Relaxed structures from a DFT study of the aqueous cleavage of the Si-H bond of Si-H on the dimer of a nine-atom cage cut from Si(100) and capped with H (a cluster model of silicon) by OH⁻; 3 further explicit waters

They can include metastable forms and fragments. Learned potentials proposed many of the starting structures.

The reactants' complex (21 H, 4 O and 9 Si atoms, charge -1, singlet), relaxed in B3LYP-D4 in a continuum of water:
34
pbc="F F F"
Si 1.81 -3.403 0.952
Si 2.287 -1.715 -0.616
Si 0.313 -1.085 -1.721
Si -0.933 -0.203 0.066
Si -1.775 -2.096 1.184
Si 0.098 -2.759 2.432
Si 0.638 -0.702 3.428
Si 0.68 0.712 1.547
H 0.458 2.146 1.873
Si 2.766 0.265 0.552
O 0.789 2.926 -1.655
O -1.763 3.239 -2.075
O -2.525 3.626 0.398
O -2.403 1.153 -3.509
H 1.401 -4.646 0.24
H 3.045 -3.716 1.726
H 3.377 -2.155 -1.532
H -0.386 -2.22 -2.382
H 0.621 -0.059 -2.756
H -1.993 0.755 -0.336
H -2.256 -3.137 0.235
H -2.896 -1.744 2.099
H -0.179 -3.849 3.41
H 1.939 -0.712 4.151
H -0.429 -0.318 4.393
H 3.831 0.087 1.577
H 3.198 1.335 -0.387
H -0.203 3.051 -1.846
H 1.049 2.153 -2.176
H -1.922 4.04 -2.594
H -2.243 3.47 -0.567
H -2.673 2.738 0.755
H -1.574 0.853 -3.906
H -2.147 1.972 -2.96

The products' complex (21 H, 4 O and 9 Si atoms, charge -1, singlet), relaxed in B3LYP-D4 in a continuum of water:
34
pbc="F F F"
Si -0.694 -2.524 -2.814
Si -2.069 -2.102 -0.955
Si -0.954 -2.809 0.986
Si 0.861 -1.314 1.024
Si 2.368 -2.239 -0.526
Si 1.417 -1.525 -2.551
Si 1.158 0.757 -2.057
Si 0.077 0.735 0.055
H -1.254 0.546 3.245
Si -2.159 0.208 -0.536
O 0.281 2.061 0.954
O 1.199 4.245 -0.249
O 2.04 2.068 2.936
O -1.824 3.285 1.996
H -1.344 -1.995 -4.047
H -0.536 -3.996 -2.997
H -3.402 -2.742 -1.151
H -0.531 -4.237 0.944
H -1.846 -2.636 2.167
H 1.453 -1.163 2.383
H 3.733 -1.653 -0.391
H 2.498 -3.718 -0.41
H 2.266 -1.803 -3.745
H 0.397 1.492 -3.108
H 2.515 1.375 -1.984
H -2.654 0.98 -1.712
H -3.119 0.447 0.582
H 0.524 4.491 -0.898
H -1.588 -0.133 3.325
H 0.839 3.42 0.189
H 1.378 2.068 2.183
H 2.297 2.996 3.036
H -1.037 2.799 1.611
H -2.291 2.614 2.515

An intermediate (21 H, 4 O and 9 Si atoms, charge -1, singlet), relaxed in B3LYP-D4 in a continuum of water:
34
pbc="F F F"
Si 2.071 -2.949 1.05
Si -0.158 -3.675 1.077
Si -1.047 -3.56 -1.09
Si -1.028 -1.243 -1.489
Si 1.246 -0.828 -1.94
Si 2.164 -0.754 0.217
Si 0.689 0.692 1.359
Si -1.395 0.134 0.416
H -2.757 0.412 0.973
Si -1.443 -1.928 1.975
O -1.45 1.684 -0.594
O 0.476 3.125 -1.784
O -1.635 3.888 1.091
O 0.798 5.031 0.142
H 2.625 -2.983 2.437
H 2.949 -3.828 0.223
H -0.234 -5.058 1.645
H -2.431 -4.121 -1.088
H -0.287 -4.294 -2.144
H -1.856 -0.862 -2.674
H 1.451 0.47 -2.646
H 1.875 -1.884 -2.786
H 3.574 -0.261 0.233
H 1.184 2.086 1.154
H 0.749 0.439 2.827
H -1.096 -1.783 3.435
H -2.839 -2.501 2.021
H -2.234 1.736 -1.165
H 1.225 2.546 -1.987
H -0.207 2.531 -1.364
H -0.82 4.377 0.852
H -1.607 3.095 0.505
H 0.764 4.373 -0.598
H 0.686 5.894 -0.284

An intermediate (21 H, 4 O and 9 Si atoms, charge -1, singlet), relaxed in B3LYP-D4 in a continuum of water:
34
pbc="F F F"
Si 2.931 1.338 -1.941
Si 2.023 1.842 0.17
Si 2.462 0.025 1.592
Si 1.131 -1.642 0.597
Si 2.462 -2.412 -1.184
Si 2.114 -0.708 -2.763
Si -0.234 -0.657 -2.746
Si -0.699 -0.511 -0.44
H -2.942 -0.956 2.089
Si -0.324 1.768 0.057
O -4.135 0.855 -0.809
O -2.205 -1.097 -0.09
O -0.951 -0.331 3.494
O -3.951 1.362 1.972
H 4.417 1.277 -1.838
H 2.595 2.422 -2.906
H 2.568 3.14 0.66
H 2.054 0.336 2.988
H 3.902 -0.356 1.609
H 0.72 -2.721 1.539
H 3.889 -2.597 -0.801
H 1.962 -3.702 -1.737
H 2.7 -0.999 -4.102
H -0.761 -1.924 -3.33
H -0.807 0.479 -3.52
H -0.87 2.677 -0.989
H -0.903 2.183 1.366
H -3.513 0.101 -0.734
H -4.167 1.18 0.117
H -2.536 -1.041 0.938
H -0.441 -1.147 3.609
H -1.734 -0.604 2.938
H -3.545 0.451 2.06
H -3.211 1.968 2.135
